Relaxed surfaces of Ba2TaMgO6 (Fm-3m)

Miller indices refer to the conventional cell with roughly a = 8.2 Å. A slab's termination, or an adsorbate's site, needn't be the most stable one. Unless it was free, the lattice is the bulk crystal's, which may come from another functional.

A (311) slab (10 Ba, 5 Mg, 30 O and 5 Ta atoms, net moment 2.8 μB), relaxed in r2SCAN with the first 16 atoms held:
50
Lattice="5.7976 0 0 -2.8988 9.6142 0 0 0 28.1427" pbc="T T F"
Ta 0 5.244 12.226
Ba 0 1.748 12.844
O -1.408 6.517 12.826
O 1.408 6.517 12.826
O 2.899 1.723 12.898
Mg 2.899 7.866 13.462
O 0 4.395 14.027
Ba 2.899 4.37 14.08
O -1.408 9.215 14.098
O 1.408 9.215 14.098
Ta 2.899 0.874 14.698
O 1.491 2.147 15.299
O 4.306 2.147 15.299
Ba 0 6.992 15.316
O 2.899 6.967 15.37
Mg 0 3.496 15.934
Ba 2.895 0.977 8.033
O -0.003 1.122 7.997
O 1.547 8.362 8.925
O -1.443 8.457 8.913
O 2.722 3.385 9.039
Mg 0.014 7.332 8.976
Ba -0.039 3.386 9.334
Ta 5.785 0.01 9.595
O 4.38 1.238 10.32
O 1.456 1.327 10.287
O -0.009 6.009 10.28
Ba 2.889 6.113 10.558
Mg 2.904 2.625 11.065
O 2.969 8.762 11.415
O 1.4 3.994 11.599
O 4.386 3.995 11.576
Ba -0.001 8.852 11.759
Ba 2.894 9.586 16.377
O 2.881 0.029 16.495
O -1.446 4.875 16.643
O 1.526 4.782 16.692
Ta 2.936 6.245 17.18
Ba 2.931 2.603 17.617
O 1.431 7.361 17.765
O -1.465 7.337 17.921
O -0.005 2.619 18.066
Mg 0.016 8.774 18.251
O 2.609 4.997 18.781
Ba -0.005 5.268 18.899
O 4.339 0.426 19.091
O 1.517 0.466 19.098
Ta 0.014 1.402 19.516
O -0.057 3.029 20.817
O 0.004 1.829 21.522

A (311) slab (10 Ba, 5 Mg, 30 O and 5 Ta atoms, net moment 4.9 μB), relaxed in r2SCAN with the first 20 atoms held:
50
Lattice="5.7976 0 0 -2.8988 9.6142 0 0 0 27.5958" pbc="T T F"
Ta 0 0 11.608
O 1.408 1.273 12.208
O 4.39 1.273 12.208
Ba 2.899 6.118 12.226
O 0 6.093 12.28
Mg 2.899 2.622 12.844
O 2.899 8.765 13.409
O 1.408 3.971 13.48
O 4.39 3.971 13.48
Ba 0 8.74 13.462
Ta 0 5.244 14.08
Ba 0 1.748 14.698
O -1.408 6.517 14.68
O 1.408 6.517 14.68
O 2.899 1.723 14.752
Mg 2.899 7.866 15.316
O 0 4.395 15.881
Ba 2.899 4.37 15.934
O -1.408 9.215 15.952
O 1.408 9.215 15.952
Mg 0 2.208 8.346
O 1.59 3.126 8.455
O 4.208 3.126 8.455
O 0 8.14 8.531
Ba 2.899 7.796 8.733
Ta 2.899 4.272 9.297
O 0 0.802 9.647
O -1.558 5.671 9.609
O 1.558 5.671 9.609
Ba 2.899 0.847 9.887
Mg 0 6.934 10.331
O -1.503 8.354 10.935
O 1.503 8.354 10.935
O 2.899 3.509 10.98
Ba 0 3.566 11.174
Ta 2.899 0.838 16.479
O 2.899 6.904 17.133
O 1.497 2.186 17.157
O 4.301 2.186 17.157
Ba 0 7.03 17.26
Mg 0 3.556 17.828
O 2.899 0.234 18.372
Ba 2.899 9.56 18.467
O 1.514 4.786 18.569
O 4.283 4.786 18.569
Ta 2.899 6.123 18.818
Ba 2.899 2.622 19.468
O 0 2.335 19.554
O -1.742 7.405 19.681
O 1.742 7.405 19.681

A (100) slab (6 Ba, 3 Mg, 18 O and 3 Ta atoms, net moment 3 μB), relaxed in r2SCAN with the first 10 atoms held:
30
Lattice="5.7976 0 0 0 5.7976 0 0 0 26.1078" pbc="T T F"
Mg 0 0 12
O 1.491 1.491 12
O 4.306 1.491 12
Ta 2.899 2.899 12
O 1.491 4.306 12
O 4.306 4.306 12
Ba 2.899 0 14.049
Ba 0 2.899 14.049
O 2.899 2.899 13.99
O 0 0 14.108
O 1.382 1.382 7.842
O 4.415 1.382 7.842
O 1.382 4.415 7.842
O 4.415 4.415 7.842
Ta 0 0 8.04
Mg 2.899 2.899 7.951
O 0 0 9.894
Ba 2.899 0 9.983
Ba 0 2.899 9.983
O 2.899 2.899 9.993
Ta 0 0 16.101
O 1.411 1.411 16.136
O 4.387 1.411 16.136
Mg 2.899 2.899 16.066
O 1.411 4.387 16.136
O 4.387 4.387 16.136
Ba 2.899 0 17.969
Ba 0 2.899 17.969
O 0 0 18.101
O 2.899 2.899 18.2

A (210) slab (12 Ba, 6 Mg, 36 O and 6 Ta atoms, net moment 5.9 μB), relaxed in r2SCAN:
60
Lattice="8.199 0 0 -4.0995 9.1668 0 0 0 26.8001" pbc="T T F"
O 7.573 0.581 7.169
Ba 6.175 2.787 8.07
O -2.134 9.02 8.648
O 1.98 9.125 8.747
Ta 0.099 0.18 8.876
O -0.325 4.651 8.884
O 4.215 4.721 8.96
Mg 3.964 0.149 9.069
O 4.143 1.952 9.684
O -0.009 1.773 9.776
Ba 1.973 6.338 9.768
Ba -2.099 6.414 9.885
O 3.984 8.07 10.299
Ta 4.011 3.697 10.575
O 6.132 3.666 10.619
O -0.022 8.2 10.642
Mg 0.035 3.668 10.722
O 2.099 3.727 10.709
Ba 6.128 0.934 11.635
O 4.113 5.439 11.594
O -0.004 5.568 11.603
Ba 2.08 0.989 11.693
O 4.155 2.762 12.396
O 1.982 7.356 12.428
Ta 0.003 7.329 12.488
Mg 4.066 7.307 12.492
O -2.011 7.383 12.454
O 0.013 2.697 12.553
O -0.009 0.039 13.403
Ba 2.057 4.608 13.435
Ba 6.142 4.559 13.365
O 0.009 9.127 13.398
O -0.013 6.47 14.247
Ta -0.003 1.838 14.312
O 2.011 1.784 14.346
Mg 4.133 1.86 14.308
O 6.218 1.81 14.373
O 4.044 6.405 14.405
Ba -2.08 8.178 15.107
O 0.004 3.598 15.197
O 4.086 3.728 15.206
Ba 2.071 8.233 15.166
O -2.099 5.439 16.091
Mg -0.035 5.499 16.079
O 0.022 0.967 16.158
O 2.067 5.501 16.181
Ta 4.188 5.47 16.225
O 4.215 1.097 16.502
Ba 2.099 2.753 16.916
Ba 6.226 2.829 17.032
O 0.009 7.394 17.024
O 4.056 7.215 17.116
Mg -3.964 9.018 17.731
O 3.984 4.446 17.841
O 0.325 4.516 17.916
Ta -0.099 8.987 17.924
O 6.219 0.042 18.053
O 2.134 0.147 18.152
Ba 2.025 6.38 18.73
O 0.626 8.586 19.631

A (110) slab (8 Ba, 4 Mg, 24 O and 4 Ta atoms, net moment 4 μB), relaxed in r2SCAN:
40
Lattice="5.7976 0 0 0 8.199 0 0 0 27.3118" pbc="T T F"
O 1.108 0.595 7.848
O 4.063 8.117 8.351
O 0.159 6.127 9.064
O 5.772 2.079 9.225
Ta 0.042 8.074 9.219
Ba 2.864 1.954 9.385
Ba 2.9 6.121 9.468
Mg 0.031 4.119 9.579
O 1.372 8.145 10.649
O 4.366 8.17 10.629
O 1.546 4.083 10.724
O 4.267 4.102 10.671
Ba 0.006 1.995 12.228
O 2.91 2.074 12.151
Ta 2.908 4.061 12.21
O 2.914 6.062 12.161
Mg 2.873 8.162 12.221
Ba 0.011 6.119 12.282
O 1.502 4.069 13.565
O 4.327 4.064 13.571
O 1.409 8.168 13.695
O 4.382 8.163 13.689
Ba 2.9 2.019 14.977
Mg 0.039 4.062 15.039
Ba 2.905 6.095 15.032
Ta 0.003 8.161 15.049
O 5.795 1.962 15.099
O 0.001 6.174 15.108
O 1.366 8.182 16.536
O 4.442 0.002 16.588
O 1.539 4.045 16.61
O 4.343 4.07 16.631
Mg 2.881 0.02 17.681
Ba 0.011 2.022 17.792
Ba 0.048 6.053 17.875
Ta 2.869 3.975 18.04
O 2.937 6.178 18.035
O 2.753 2.028 18.195
O 4.646 4.018 18.908
O 1.804 4.695 19.412

A (211) slab (14 Ba, 7 Mg, 42 O and 7 Ta atoms, net moment 2.8 μB), relaxed in r2SCAN:
70
Lattice="5.7976 0 0 0 14.2011 0 0 0 27.4672" pbc="T T F"
O 0.756 13.085 7.458
O 5.042 13.085 7.458
Ba 0 10.698 8.743
O 2.899 3.83 8.786
Ta 0 0.015 8.935
Ba 0 3.484 8.884
O 2.899 10.819 8.933
Mg 0 7.331 9.227
O 1.418 1.161 9.317
O 4.379 1.161 9.317
O 1.504 8.368 9.486
O 4.294 8.368 9.486
O 0 5.727 10.17
Ta 2.899 9.524 10.332
O 0 13.022 10.335
Mg 2.899 2.332 10.366
Ba 2.899 5.975 10.516
Ba 2.899 12.952 10.547
O 1.391 3.549 11.164
O 4.407 3.549 11.164
O 1.462 10.604 11.227
O 4.336 10.604 11.227
Ta 0 4.7 12.025
O 2.899 8.335 12.015
O 2.899 1.1 12.059
Mg 0 11.783 12.129
Ba 0 1.21 12.212
Ba 0 8.371 12.219
O 1.391 5.901 12.754
O 4.407 5.901 12.754
O 1.486 13.032 12.933
O 4.312 13.032 12.933
O 0 3.601 13.618
Ta 2.899 0 13.734
Ba 2.899 3.553 13.712
Mg 2.899 7.101 13.734
O 0 10.6 13.849
Ba 2.899 10.648 13.756
O 1.486 1.169 14.534
O 4.312 1.169 14.534
O 1.391 8.301 14.713
O 4.407 8.301 14.713
Ba 0 5.83 15.248
Mg 0 2.418 15.338
Ba 0 12.991 15.255
Ta 0 9.502 15.442
O 2.899 13.101 15.408
O 2.899 5.867 15.453
O 1.462 3.597 16.24
O 4.336 3.597 16.24
O 1.391 10.653 16.303
O 4.407 10.653 16.303
Ba 2.899 1.249 16.92
Ba 2.899 8.226 16.951
O 0 1.179 17.132
Ta 2.899 4.677 17.135
Mg 2.899 11.869 17.101
O 0 8.474 17.298
O 1.504 5.834 17.981
O 4.294 5.834 17.981
O 1.418 13.04 18.15
O 4.379 13.04 18.15
Mg 0 6.87 18.24
O 2.899 3.382 18.534
Ta 0 14.187 18.532
Ba 0 10.717 18.583
Ba 0 3.503 18.725
O 2.899 10.371 18.682
O 0.756 1.116 20.009
O 5.042 1.116 20.009
